Relaxed point defects in Sn3MgO7 (P-1)

Each is one defect in a periodic cell, named by the atoms that it adds and removes. Nearby atoms may have rearranged, and its site needn't be the most stable one. Unless it was free, the lattice is the bulk crystal's, which may come from another functional.

One interstitial Sn atom (Mg8O56Sn25, charge +2), loosely relaxed in r2SCAN:
89
Lattice="-6.4708 4.1929 -6.4603 7.5145 -2.6708 -6.3384 -9.3371 -7.0672 -0.1506" pbc="T T T"
Sn -7.464 -4.542 -12.095
Sn -2.524 -1.11 -12.079
O -0.923 0.016 -12.061
O -4.514 -2.149 -11.802
O -7.431 -2.683 -11.152
O -1.642 -2.65 -11.117
O -5.751 -4.923 -10.861
O -8.375 -5.278 -10.432
Mg -0.705 0.905 -10.306
Sn -5.52 -3.059 -10.17
Sn 0.272 -2.629 -10.229
O -3.18 -0.465 -10.067
O 2.901 -0.391 -9.939
O -6.069 -1.111 -9.327
O -0.423 -0.905 -9.313
Sn -6.941 -5.753 -9.133
O -9.897 -3.099 -9.042
Mg -8.176 -2.207 -9.025
Sn -3.275 1.391 -8.975
O -4.01 -3.159 -8.915
O 1.763 -2.942 -8.948
Mg -2.375 -2.116 -8.938
Mg 3.456 -2.052 -8.936
O -12.56 -3.649 -8.66
O -6.722 -3.707 -8.579
O -0.918 -3.542 -8.561
O -5.006 -5.702 -8.232
O -1.38 1.35 -8.188
O -7.964 -6.278 -7.495
O -4.53 0.865 -7.495
Sn -3.885 -7.232 -7.397
O -2.142 -6.091 -7.428
Sn -10.85 -3.805 -7.394
Sn 0.761 -3.697 -7.398
Sn -6.258 -0.326 -7.37
Sn -5.014 -3.845 -7.261
O -8.014 -1.264 -7.263
Sn -0.402 -0.312 -7.31
O -2.226 -1.151 -7.195
O 3.735 -1.225 -7.16
O -2.755 -8.753 -6.681
O -10.921 -1.863 -6.649
O -5.117 -1.847 -6.649
O 0.767 -1.812 -6.509
O -9.052 -3.805 -6.422
O -5.602 3.267 -6.391
O -3.211 -3.715 -6.28
O 2.491 -3.788 -6.121
O -11.97 -4.479 -5.869
O -6.165 -4.389 -5.735
O -0.259 -4.29 -5.71
Sn -9.088 -1.88 -5.683
Sn -7.939 -5.308 -5.621
Sn -3.355 -1.737 -5.635
Sn 2.625 -1.66 -5.608
Sn -4.48 1.776 -5.587
O -3.854 -6.405 -5.489
Sn -2.098 -5.232 -5.501
O -6.217 0.603 -5.519
O -0.343 0.6 -5.429
O -6.869 -6.941 -4.753
O -3.441 0.15 -4.714
Sn 1.321 -4.511 -4.469
O -7.427 -2.014 -4.405
O -1.668 -1.847 -4.396
O 4.221 -1.942 -4.254
Mg -11.767 -3.544 -4.121
O -10.099 -2.581 -4.055
Mg -5.986 -3.461 -3.988
O -4.301 -2.499 -3.988
O 1.651 -2.575 -3.899
Sn -1.534 0.253 -3.871
Sn -4.902 -6.909 -3.849
O -8.106 -4.696 -3.663
O -2.314 -4.713 -3.558
Mg -0.056 -2.072 -3.44
O -11.29 -5.154 -3.028
O -5.515 -5.188 -2.959
Sn -8.636 -2.938 -2.758
Sn -2.796 -2.915 -2.773
Mg -7.566 -6.363 -2.62
O 0.046 -0.31 -2.644
O -2.602 -0.82 -2.155
O -6.678 -2.949 -1.849
O -0.851 -2.855 -1.785
O -3.86 -3.416 -1.12
Sn -5.607 -4.584 -1.013
Sn -0.955 -0.929 -0.881
O -7.371 -5.507 -0.84

One interstitial Sn atom (Mg8O56Sn25, charge +3, atomic moments summing to 0.8 μB), loosely relaxed in r2SCAN:
89
Lattice="-6.4708 4.1929 -6.4603 7.5145 -2.6708 -6.3384 -9.3371 -7.0672 -0.1506" pbc="T T T"
Sn -7.457 -4.542 -12.092
Sn -2.532 -1.108 -12.068
O -0.936 0.016 -12.055
O -4.525 -2.138 -11.786
O -7.419 -2.678 -11.151
O -1.646 -2.648 -11.121
O -5.745 -4.915 -10.864
O -8.37 -5.272 -10.429
Mg -0.701 0.914 -10.302
Sn -5.523 -3.059 -10.162
Sn 0.271 -2.627 -10.234
O -3.188 -0.462 -10.075
O 2.913 -0.382 -9.944
O -6.042 -1.106 -9.346
O -0.423 -0.907 -9.313
Sn -6.936 -5.75 -9.132
O -9.912 -3.107 -9.048
O 1.765 -2.939 -8.956
Mg -8.192 -2.222 -9.02
Sn -3.281 1.393 -8.987
O -4.012 -3.158 -8.916
Mg -2.374 -2.121 -8.93
Mg 3.46 -2.049 -8.937
O -12.571 -3.654 -8.663
O -6.721 -3.703 -8.577
O -0.917 -3.546 -8.561
O -5.004 -5.706 -8.23
O -1.396 1.344 -8.195
O -7.972 -6.273 -7.501
O -4.533 0.864 -7.509
Sn -3.883 -7.234 -7.393
O -2.137 -6.092 -7.423
Sn -10.859 -3.802 -7.395
Sn 0.764 -3.696 -7.409
Sn -6.251 -0.332 -7.375
Sn -5.012 -3.847 -7.262
O -8.003 -1.269 -7.268
Sn -0.402 -0.312 -7.312
O -2.217 -1.159 -7.189
O 3.737 -1.228 -7.155
O -2.755 -8.753 -6.669
O -10.919 -1.854 -6.654
O -5.109 -1.847 -6.65
O 0.777 -1.813 -6.52
O -9.059 -3.805 -6.431
O -5.609 3.264 -6.386
O -3.209 -3.719 -6.281
O 2.487 -3.793 -6.123
O -11.976 -4.479 -5.874
O -6.167 -4.39 -5.739
O -0.253 -4.289 -5.715
Sn -9.087 -1.882 -5.687
Sn -7.943 -5.302 -5.627
Sn -3.348 -1.741 -5.63
Sn 2.62 -1.658 -5.611
Sn -4.481 1.773 -5.591
O -3.851 -6.405 -5.486
Sn -2.095 -5.234 -5.499
O -6.213 0.599 -5.524
O -0.339 0.594 -5.43
O -6.87 -6.941 -4.76
O -3.435 0.149 -4.717
Sn 1.319 -4.499 -4.483
O -7.428 -2.008 -4.409
O -1.661 -1.848 -4.387
O 4.208 -1.944 -4.257
Mg -11.769 -3.55 -4.117
O -10.098 -2.584 -4.058
Mg -5.985 -3.458 -3.993
O -4.292 -2.507 -3.985
Sn -4.912 -6.905 -3.853
O 1.641 -2.577 -3.904
Sn -1.533 0.25 -3.871
O -8.105 -4.692 -3.667
O -2.302 -4.713 -3.557
Mg -0.054 -2.064 -3.415
O -11.295 -5.165 -3.021
O -5.519 -5.188 -2.956
Sn -8.637 -2.936 -2.76
Sn -2.792 -2.918 -2.765
Mg -7.57 -6.356 -2.615
O 0.04 -0.301 -2.632
O -2.605 -0.834 -2.145
O -6.675 -2.948 -1.847
O -0.851 -2.862 -1.776
O -3.863 -3.413 -1.104
Sn -5.607 -4.581 -1.013
Sn -0.962 -0.928 -0.872
O -7.365 -5.503 -0.834

O in place of one Mg atom (Mg7O57Sn24, charge +2), loosely relaxed in r2SCAN:
88
Lattice="-6.4708 4.1929 -6.4603 7.5145 -2.6708 -6.3384 -9.3371 -7.0672 -0.1506" pbc="T T T"
Sn -7.419 -4.532 -12.086
O -0.986 0.026 -12.086
Sn -2.7 -0.984 -11.975
O -4.451 -2.124 -11.893
O -1.63 -2.577 -11.081
O -5.718 -4.738 -10.835
O -8.383 -5.267 -10.435
Sn -5.508 -2.744 -10.293
Mg -0.716 0.839 -10.316
Sn 0.308 -2.61 -10.187
O -2.942 -0.372 -9.984
O 3.03 -0.293 -9.939
O -6.02 -0.991 -9.324
O -0.303 -0.885 -9.264
Sn -6.889 -5.643 -9.163
O -9.92 -3.131 -9.085
O -4.041 -3.003 -8.972
Mg -8.204 -2.215 -8.981
Sn -3.295 1.323 -8.981
O 1.823 -2.919 -8.921
Mg -2.331 -2.074 -8.927
O -12.585 -3.697 -8.687
O -6.693 -3.601 -8.617
O -0.845 -3.534 -8.471
O -4.935 -5.655 -8.265
O -1.405 1.36 -8.186
O -7.37 1.283 -8.09
Sn -3.804 -7.246 -7.458
O -7.942 -6.203 -7.521
O -4.52 0.88 -7.494
O -2.088 -6.064 -7.401
Sn -10.842 -3.798 -7.404
Sn -6.26 -0.294 -7.362
Sn -5.013 -3.777 -7.335
Sn 0.89 -3.705 -7.322
Sn -0.377 -0.267 -7.296
O -7.976 -1.301 -7.221
O -2.178 -1.147 -7.167
O 3.778 -1.147 -7.234
O -2.712 -8.769 -6.677
O -10.873 -1.852 -6.69
O -5.086 -1.807 -6.631
O 0.787 -1.774 -6.522
O -9.059 -3.762 -6.402
O -3.216 -3.716 -6.309
O -5.562 3.255 -6.317
O 2.562 -3.628 -6.151
O -11.976 -4.39 -5.886
O -6.142 -4.362 -5.778
Sn 2.649 -1.617 -5.743
Sn -7.93 -5.259 -5.634
O -0.24 -4.27 -5.615
Sn -9.104 -1.813 -5.648
Sn -3.319 -1.733 -5.598
Sn -4.417 1.769 -5.561
O -3.866 -6.45 -5.504
Sn -2.158 -5.233 -5.467
O -6.148 0.59 -5.474
O -0.315 0.632 -5.425
O -6.872 -6.95 -4.806
O -0.981 -6.822 -4.721
O -3.341 0.167 -4.7
O -7.412 -1.983 -4.374
O -1.648 -1.912 -4.385
O 4.048 -1.972 -4.264
O 0.073 -3.577 -4.087
Mg -11.769 -3.522 -4.095
Mg -5.94 -3.461 -4.009
O 1.044 -2.831 -4.022
O -10.081 -2.54 -4.005
Sn -4.943 -6.92 -3.863
O -4.239 -2.531 -3.947
Sn -1.354 0.075 -3.793
O -8.038 -4.656 -3.663
O -2.333 -4.738 -3.53
O -11.184 -5.205 -3.068
O -5.515 -5.201 -2.949
Sn -8.582 -2.901 -2.741
Sn -2.67 -2.892 -2.738
Mg -3.959 0.63 -2.657
Mg -7.548 -6.347 -2.58
O 0.161 -0.353 -2.551
O -2.523 -0.806 -2.157
O -6.655 -2.929 -1.798
O -3.832 -3.338 -1.085
Sn -5.541 -4.544 -0.99
Sn -0.874 -1 -0.867
O -7.309 -5.488 -0.82

O in place of one Mg atom (Mg7O57Sn24, charge -2), loosely relaxed in r2SCAN:
88
Lattice="-6.4708 4.1929 -6.4603 7.5145 -2.6708 -6.3384 -9.3371 -7.0672 -0.1506" pbc="T T T"
Sn -7.437 -4.553 -12.08
O -0.989 0.005 -12.087
Sn -2.726 -0.977 -11.987
O -4.445 -2.172 -11.895
O -7.503 -2.697 -11.173
O -1.648 -2.595 -11.107
O -5.744 -4.739 -10.821
O -8.418 -5.343 -10.448
Sn -5.563 -2.689 -10.292
Mg -0.817 0.813 -10.286
Sn 0.299 -2.646 -10.192
O -2.759 -0.363 -10.012
O 2.983 -0.329 -9.919
O -0.239 -0.891 -9.278
Sn -6.928 -5.664 -9.165
O -6.305 -1.192 -9.235
O -9.872 -3.127 -9.053
Sn -3.488 1.36 -9.122
O -4.061 -3.025 -9.012
Mg -8.156 -2.152 -8.99
Mg -2.349 -2.093 -8.969
O 1.789 -3.004 -8.92
Mg 3.505 -2.079 -8.926
O -12.55 -3.669 -8.68
O -6.743 -3.697 -8.579
O -0.889 -3.54 -8.571
O -4.962 -5.68 -8.265
O -1.491 1.328 -8.181
O -7.399 1.3 -8.05
O -7.989 -6.187 -7.528
O -2.147 -6.121 -7.48
Sn -6.228 -0.286 -7.455
Sn -3.864 -7.273 -7.426
Sn -10.875 -3.848 -7.425
Sn -5.034 -3.764 -7.362
O -4.443 0.835 -7.403
Sn 0.797 -3.737 -7.268
Sn -0.414 -0.274 -7.316
O -7.992 -1.273 -7.194
O -2.177 -1.216 -7.183
O 3.707 -1.165 -7.158
O -10.9 -1.879 -6.713
O -2.766 -8.775 -6.6
O -5.077 -1.802 -6.638
O 0.779 -1.76 -6.648
O -9.097 -3.789 -6.393
O -3.254 -3.725 -6.34
O -5.57 3.237 -6.312
O 2.575 -3.646 -6.219
O -12.002 -4.378 -5.856
O -0.302 -4.452 -5.834
O -6.162 -4.299 -5.787
Sn -9.128 -1.821 -5.67
Sn -7.92 -5.262 -5.644
Sn -3.314 -1.756 -5.599
Sn 2.551 -1.661 -5.622
O -3.831 -6.403 -5.523
Sn -2.071 -5.199 -5.526
O -6.166 0.562 -5.481
Sn -4.43 1.732 -5.546
O -0.323 0.617 -5.415
O -6.772 -6.828 -4.849
O -3.356 0.148 -4.682
O -7.432 -2.02 -4.409
O -1.645 -1.916 -4.393
O 4.193 -1.914 -4.282
Mg -11.797 -3.523 -4.068
Mg -5.939 -3.457 -3.986
O -10.095 -2.578 -4.035
Sn -4.87 -6.934 -3.882
O -4.239 -2.533 -3.948
O 1.463 -1.862 -3.915
Sn -1.371 0.044 -3.781
O -8.061 -4.674 -3.678
O -2.452 -4.762 -3.576
O 1.224 -3.333 -3.568
O -11.274 -5.236 -3.05
O -5.504 -5.222 -2.957
Sn -8.594 -2.917 -2.76
Sn -2.634 -2.916 -2.774
Mg -7.511 -6.375 -2.626
O 0.077 -0.158 -2.432
O -2.555 -0.829 -2.146
O -6.633 -2.962 -1.907
O -3.829 -3.363 -1.103
Sn -5.554 -4.547 -1.01
O -7.323 -5.505 -0.829
Sn -0.906 -0.987 -0.849

O in place of one Mg atom (Mg7O57Sn24, charge -4), loosely relaxed in r2SCAN:
88
Lattice="-6.4708 4.1929 -6.4603 7.5145 -2.6708 -6.3384 -9.3371 -7.0672 -0.1506" pbc="T T T"
Sn -7.39 -4.496 -12.062
O -0.987 0.143 -12.077
Sn -2.657 -0.94 -12.038
O -4.382 -2.157 -11.9
O -7.444 -2.634 -11.128
O -1.614 -2.57 -11.147
O -5.722 -4.693 -10.809
O -8.401 -5.262 -10.441
Mg -0.813 0.901 -10.268
Sn -5.474 -2.603 -10.238
Sn 0.304 -2.596 -10.209
O -2.657 -0.28 -10.059
O 2.98 -0.299 -9.917
O -0.159 -0.82 -9.285
Sn -6.915 -5.603 -9.17
O -5.066 -0.973 -9.198
Sn -3.475 1.383 -9.131
O -3.957 -3.292 -9.044
O -9.872 -3.234 -9.021
Mg -8.305 -2.103 -9.047
Mg -2.456 -2.042 -8.965
O 1.78 -2.983 -8.929
Mg 3.504 -2.101 -8.922
O -12.553 -3.646 -8.653
O -6.695 -3.522 -8.624
O -0.886 -3.477 -8.588
O -5.029 -5.673 -8.26
O -1.5 1.318 -8.15
O -7.398 1.402 -7.823
Sn -6.228 -0.281 -7.693
Sn -3.893 -7.294 -7.495
O -7.986 -6.12 -7.539
O -2.164 -6.087 -7.522
Sn -10.907 -3.855 -7.414
Sn -5.005 -3.737 -7.352
O -4.484 0.929 -7.447
Sn 0.795 -3.687 -7.261
Sn -0.394 -0.268 -7.319
O -7.911 -1.364 -7.197
O -2.169 -1.207 -7.179
O 3.689 -1.202 -7.152
O -2.681 -8.703 -6.65
O -10.866 -1.865 -6.734
O -5.08 -1.792 -6.601
O 0.813 -1.723 -6.605
O -9.106 -3.805 -6.381
O -3.233 -3.701 -6.33
O 2.606 -3.661 -6.29
O -5.548 3.302 -6.272
O -0.344 -4.447 -5.872
O -12.023 -4.364 -5.837
O -6.15 -4.279 -5.774
O -3.892 -6.45 -5.695
Sn -9.083 -1.829 -5.687
Sn -7.912 -5.258 -5.619
Sn -3.311 -1.746 -5.574
Sn -4.461 1.738 -5.552
Sn -2.11 -5.224 -5.531
Sn 2.595 -1.678 -5.525
O -6.137 0.547 -5.487
O -0.323 0.617 -5.417
O -6.779 -6.813 -4.815
O -3.342 0.16 -4.694
O -7.406 -2.004 -4.389
O -1.605 -1.931 -4.419
O 4.299 -1.774 -4.274
Mg -11.792 -3.477 -4.08
O -10.064 -2.581 -4.075
Mg -5.876 -3.404 -3.969
Sn -4.74 -6.762 -3.899
O -4.129 -2.546 -3.875
O 1.597 -2.364 -3.948
O -3.162 -5.124 -3.783
Sn -1.355 0.024 -3.774
O -8.105 -4.656 -3.669
O -11.257 -5.211 -3.093
O -0.984 -4.535 -3.027
O -5.637 -5.208 -2.913
Sn -2.447 -3.131 -2.813
Sn -8.579 -2.876 -2.765
Mg -7.451 -6.346 -2.629
O 0.154 -0.186 -2.487
O -2.491 -0.78 -2.176
O -6.614 -2.918 -1.899
O -3.749 -3.405 -1.127
Sn -5.525 -4.508 -0.998
O -7.306 -5.445 -0.809
Sn -0.877 -0.896 -0.845

O in place of one Mg atom (Mg7O57Sn24, charge +1, atomic moments summing to 0.9 μB), loosely relaxed in r2SCAN:
88
Lattice="-6.4708 4.1929 -6.4603 7.5145 -2.6708 -6.3384 -9.3371 -7.0672 -0.1506" pbc="T T T"
Sn -7.411 -4.521 -12.074
O -0.986 0.024 -12.074
Sn -2.704 -0.983 -11.979
O -4.455 -2.124 -11.88
O -1.646 -2.579 -11.075
O -5.715 -4.72 -10.822
O -8.38 -5.271 -10.432
Mg -0.719 0.849 -10.311
Sn -5.502 -2.719 -10.249
Sn 0.298 -2.611 -10.202
O -2.975 -0.385 -9.988
O 3.028 -0.285 -9.942
O -0.312 -0.881 -9.274
Sn -6.888 -5.643 -9.155
O -6.17 -1.115 -9.23
O -9.905 -3.121 -9.08
O -4.019 -3.047 -8.96
Mg -8.164 -2.176 -8.98
Sn -3.323 1.326 -9.012
O 1.822 -2.915 -8.945
Mg -2.342 -2.079 -8.929
O -12.582 -3.696 -8.702
O -6.704 -3.649 -8.58
O -0.844 -3.53 -8.497
O -4.926 -5.669 -8.256
O -1.424 1.356 -8.198
O -7.372 1.286 -8.077
O -7.954 -6.204 -7.522
O -4.526 0.876 -7.505
Sn -3.797 -7.245 -7.449
O -2.077 -6.063 -7.403
Sn -10.845 -3.806 -7.415
Sn -6.265 -0.319 -7.375
Sn -5.001 -3.783 -7.328
Sn 0.894 -3.7 -7.342
Sn -0.388 -0.27 -7.299
O -8.006 -1.292 -7.194
O -2.184 -1.15 -7.169
O 3.777 -1.139 -7.223
O -2.715 -8.766 -6.652
O -10.891 -1.862 -6.69
O -5.083 -1.82 -6.602
O 0.801 -1.762 -6.561
O -9.073 -3.776 -6.395
O -3.208 -3.715 -6.3
O -5.561 3.261 -6.309
O 2.582 -3.628 -6.188
O -11.985 -4.386 -5.894
O -6.135 -4.376 -5.77
O -0.231 -4.237 -5.681
Sn 2.641 -1.626 -5.739
Sn -7.929 -5.265 -5.636
Sn -9.124 -1.819 -5.644
Sn -3.317 -1.732 -5.583
Sn -4.424 1.762 -5.567
O -3.847 -6.439 -5.501
Sn -2.12 -5.212 -5.466
O -6.158 0.59 -5.489
O -0.317 0.627 -5.424
O -6.865 -6.951 -4.805
O -0.975 -6.817 -4.723
O -3.356 0.179 -4.699
O -7.417 -1.992 -4.382
O -1.651 -1.893 -4.393
O 4.065 -1.967 -4.273
O 0.196 -3.556 -4.131
Mg -11.78 -3.525 -4.093
Mg -5.935 -3.464 -4.006
O 1.134 -2.737 -4.047
O -10.084 -2.562 -4.009
Sn -4.923 -6.913 -3.867
O -4.24 -2.533 -3.933
Sn -1.351 0.062 -3.786
O -8.038 -4.659 -3.668
O -2.375 -4.737 -3.538
O -11.196 -5.212 -3.065
O -5.519 -5.211 -2.943
Sn -8.581 -2.901 -2.747
Sn -2.653 -2.886 -2.746
Mg -3.955 0.637 -2.655
Mg -7.541 -6.345 -2.585
O 0.159 -0.326 -2.53
O -2.528 -0.804 -2.143
O -6.649 -2.932 -1.817
O -3.831 -3.343 -1.086
Sn -5.542 -4.54 -0.984
Sn -0.875 -0.998 -0.862
O -7.309 -5.486 -0.821

O in place of one Mg atom (Mg7O57Sn24, charge -1, atomic moments summing to 0.9 μB), loosely relaxed in r2SCAN:
88
Lattice="-6.4708 4.1929 -6.4603 7.5145 -2.6708 -6.3384 -9.3371 -7.0672 -0.1506" pbc="T T T"
Sn -7.437 -4.545 -12.078
O -0.98 0.001 -12.097
Sn -2.719 -0.972 -11.996
O -4.453 -2.141 -11.889
O -7.506 -2.692 -11.168
O -1.665 -2.569 -11.083
O -5.743 -4.732 -10.821
O -8.41 -5.332 -10.448
Sn -5.57 -2.687 -10.283
Mg -0.781 0.818 -10.316
Sn 0.294 -2.634 -10.182
O -2.831 -0.318 -10.002
O 2.984 -0.324 -9.93
O -0.266 -0.879 -9.273
Sn -6.923 -5.662 -9.162
O -6.33 -1.189 -9.22
O -9.882 -3.111 -9.052
O -4.071 -3.009 -9.003
Mg -8.161 -2.142 -8.993
Mg -2.361 -2.08 -8.965
Sn -3.358 1.386 -9.021
O 1.779 -2.964 -8.893
O -12.544 -3.648 -8.668
O -6.751 -3.696 -8.566
O -0.887 -3.52 -8.569
O -4.953 -5.679 -8.272
O -1.443 1.356 -8.163
O -7.364 1.295 -8.097
O -7.976 -6.199 -7.517
O -2.142 -6.12 -7.479
O -4.495 0.862 -7.466
Sn -3.847 -7.273 -7.445
Sn -10.852 -3.805 -7.403
Sn -5.039 -3.772 -7.359
Sn -6.261 -0.318 -7.418
Sn 0.792 -3.733 -7.262
Sn -0.395 -0.281 -7.304
O -8.03 -1.262 -7.186
O -2.187 -1.179 -7.187
O 3.723 -1.156 -7.183
O -10.908 -1.854 -6.69
O -2.747 -8.785 -6.637
O -5.094 -1.809 -6.62
O 0.773 -1.763 -6.565
O -9.089 -3.772 -6.375
O -3.256 -3.725 -6.343
O -5.563 3.243 -6.319
O 2.582 -3.633 -6.212
O -12.002 -4.381 -5.869
O -0.32 -4.449 -5.849
O -6.151 -4.338 -5.772
Sn 2.59 -1.651 -5.654
Sn -7.926 -5.263 -5.635
Sn -9.138 -1.804 -5.643
Sn -3.317 -1.761 -5.607
Sn -4.432 1.736 -5.557
O -3.839 -6.413 -5.528
Sn -2.078 -5.201 -5.53
O -6.171 0.568 -5.484
O -0.329 0.625 -5.42
O -6.829 -6.898 -4.807
O -3.369 0.149 -4.699
O -7.433 -2.003 -4.407
O -1.649 -1.91 -4.399
O 4.171 -1.909 -4.272
Mg -11.804 -3.522 -4.071
Mg -5.943 -3.445 -3.989
O -10.102 -2.568 -4.021
Sn -4.873 -6.907 -3.877
O -4.239 -2.527 -3.945
O 1.198 -3.541 -3.776
O 1.516 -2.204 -3.84
Sn -1.376 0.053 -3.786
O -8.064 -4.666 -3.675
O -2.451 -4.758 -3.584
O -11.261 -5.234 -3.066
O -5.518 -5.213 -2.956
Sn -8.593 -2.905 -2.756
Sn -2.638 -2.918 -2.774
Mg -7.518 -6.338 -2.606
Mg -4 0.599 -2.61
O 0.121 -0.234 -2.497
O -2.544 -0.82 -2.151
O -6.625 -2.946 -1.917
O -3.826 -3.355 -1.102
Sn -5.56 -4.528 -1.005
Sn -0.885 -1 -0.872
O -7.325 -5.483 -0.822

O in place of one Mg atom (Mg7O57Sn24, charge -3, atomic moments summing to 0.9 μB), loosely relaxed in r2SCAN:
88
Lattice="-6.4708 4.1929 -6.4603 7.5145 -2.6708 -6.3384 -9.3371 -7.0672 -0.1506" pbc="T T T"
Sn -7.407 -4.508 -12.056
O -0.953 0.052 -12.078
Sn -2.681 -0.951 -12.018
O -4.389 -2.173 -11.886
O -1.598 -2.575 -11.161
O -7.484 -2.662 -11.089
O -5.716 -4.686 -10.8
O -8.387 -5.305 -10.438
Mg -0.803 0.878 -10.278
Sn -5.5 -2.613 -10.239
Sn 0.314 -2.614 -10.208
O -2.757 -0.324 -10.039
O 3.009 -0.284 -9.91
O -5.56 -0.895 -9.253
O -0.226 -0.859 -9.287
Sn -6.897 -5.599 -9.158
Sn -3.469 1.395 -9.127
O -9.856 -3.251 -9.043
O -3.978 -3.117 -9.003
Mg -8.276 -2.142 -9.041
Mg -2.345 -2.049 -8.976
O 1.807 -2.951 -8.942
Mg 3.538 -2.065 -8.901
O -12.537 -3.645 -8.651
O -6.686 -3.553 -8.593
O -0.858 -3.499 -8.604
O -4.976 -5.657 -8.258
O -1.491 1.316 -8.156
O -7.343 1.321 -7.98
O -7.972 -6.13 -7.537
O -2.161 -6.085 -7.498
Sn -6.169 -0.283 -7.458
Sn -3.857 -7.283 -7.436
Sn -10.871 -3.856 -7.415
O -4.425 0.895 -7.417
Sn -4.973 -3.753 -7.339
Sn 0.837 -3.697 -7.292
O -7.924 -1.295 -7.269
Sn -0.378 -0.264 -7.315
O -2.15 -1.204 -7.186
O 3.71 -1.172 -7.124
O -10.842 -1.856 -6.764
O -2.694 -8.759 -6.642
O -5.054 -1.803 -6.59
O 0.81 -1.737 -6.611
O -9.064 -3.781 -6.396
O -3.206 -3.696 -6.295
O 2.636 -3.654 -6.305
O -5.53 3.277 -6.284
O -0.273 -4.57 -5.972
O -11.977 -4.339 -5.826
O -6.128 -4.29 -5.771
Sn -9.078 -1.814 -5.703
O -3.825 -6.444 -5.603
Sn -7.895 -5.259 -5.62
Sn -3.279 -1.716 -5.589
Sn 2.582 -1.687 -5.53
O -6.12 0.571 -5.483
Sn -4.403 1.765 -5.536
Sn -2.067 -5.175 -5.445
O -0.31 0.634 -5.42
O -6.777 -6.83 -4.818
O -3.324 0.184 -4.688
O -7.397 -1.998 -4.434
O -1.604 -1.883 -4.419
O 4.291 -1.821 -4.272
O -10.058 -2.549 -4.064
Mg -11.77 -3.48 -4.047
Mg -5.867 -3.412 -3.976
Sn -4.787 -6.823 -3.873
O -4.169 -2.464 -3.908
O 1.596 -2.371 -3.943
Sn -1.332 0.052 -3.768
O -8.129 -4.668 -3.674
O -3.282 -5.019 -3.645
O -1.289 -4.51 -3.497
O -11.265 -5.23 -3.05
O -5.664 -5.235 -2.919
Sn -2.547 -3.002 -2.796
Sn -8.579 -2.893 -2.75
Mg -7.468 -6.341 -2.61
O 0.157 -0.21 -2.473
O -2.49 -0.824 -2.157
O -6.58 -2.927 -1.961
O -3.77 -3.381 -1.117
Sn -5.536 -4.513 -1.003
Sn -0.855 -0.97 -0.85
O -7.316 -5.444 -0.794

O in place of one Sn atom (Mg8O57Sn23, charge -2), loosely relaxed in r2SCAN:
88
Lattice="-6.4708 4.1929 -6.4603 7.5145 -2.6708 -6.3384 -9.3371 -7.0672 -0.1506" pbc="T T T"
O -0.974 -0.062 -12.154
O -4.448 -2.041 -12.063
Sn -7.378 -4.468 -11.983
Sn -2.756 -1.005 -12.011
O -1.617 -2.588 -11.101
O -5.82 -4.997 -10.806
O -8.471 -5.34 -10.431
Mg -0.81 0.786 -10.35
Sn 0.309 -2.652 -10.161
O -2.76 -0.297 -10.031
O 2.847 -0.465 -9.856
O -5.069 -2.059 -9.803
O -0.288 -0.922 -9.257
Sn -6.92 -5.66 -9.205
Mg -7.957 -2.269 -9.162
O -6.039 -1.006 -9.221
Sn -3.404 1.384 -9.063
O -9.845 -3.026 -9.036
Mg -2.277 -1.997 -9.003
O 1.801 -3.043 -8.915
O -4.167 -2.659 -8.864
Mg 3.486 -2.077 -8.843
O -12.53 -3.66 -8.66
O -0.879 -3.541 -8.549
O -6.859 -3.777 -8.394
O -4.913 -5.662 -8.272
O -7.218 1.291 -8.245
O -1.455 1.34 -8.158
O -7.954 -6.235 -7.513
O -2.148 -6.117 -7.502
Sn -3.882 -7.28 -7.41
Sn -10.82 -3.831 -7.417
Sn -5.147 -3.786 -7.35
O -4.449 0.84 -7.408
Sn 0.838 -3.776 -7.27
O -7.956 -1.288 -7.266
Sn -6.219 -0.293 -7.272
Sn -0.363 -0.277 -7.3
O -2.142 -1.206 -7.172
O 3.692 -1.156 -7.086
O -10.89 -1.899 -6.673
O -2.719 -8.767 -6.644
O 0.77 -1.796 -6.556
O -5.114 -1.828 -6.536
O -3.269 -3.732 -6.424
O -9.082 -3.791 -6.335
O 2.645 -3.624 -6.314
O -5.546 3.25 -6.308
O -11.927 -4.435 -5.839
O -0.356 -4.272 -5.769
O -6.135 -4.367 -5.7
Sn -9.102 -1.802 -5.696
Sn -7.906 -5.291 -5.64
Sn -2.109 -5.25 -5.594
Sn -3.276 -1.797 -5.623
O -3.934 -6.328 -5.539
Sn 2.549 -1.712 -5.529
Sn -4.398 1.785 -5.497
O -6.161 0.604 -5.437
O -0.315 0.607 -5.409
O -6.85 -6.909 -4.75
O -1.269 -6.854 -4.726
O -3.327 0.099 -4.705
O -7.409 -2.004 -4.43
O -1.563 -1.943 -4.366
O 4.238 -1.882 -4.266
Mg -11.76 -3.442 -4.087
Mg -5.941 -3.462 -3.953
Mg -0.124 -3.488 -3.971
O -4.207 -2.581 -3.982
O -10.08 -2.487 -4.017
Sn -4.869 -6.925 -3.86
O 1.578 -2.533 -3.903
Sn -1.393 0.095 -3.788
O -8.077 -4.674 -3.673
O -2.044 -4.566 -3.631
O -11.307 -5.218 -3.05
O -5.488 -5.206 -2.93
Sn -8.592 -2.913 -2.775
Sn -2.694 -2.872 -2.715
Mg -7.517 -6.355 -2.604
O 0.115 -0.241 -2.525
O -2.53 -0.825 -2.145
O -6.657 -2.958 -1.914
O -3.736 -3.439 -1.135
Sn -5.57 -4.568 -0.954
Sn -0.835 -0.974 -0.86
O -7.341 -5.509 -0.825
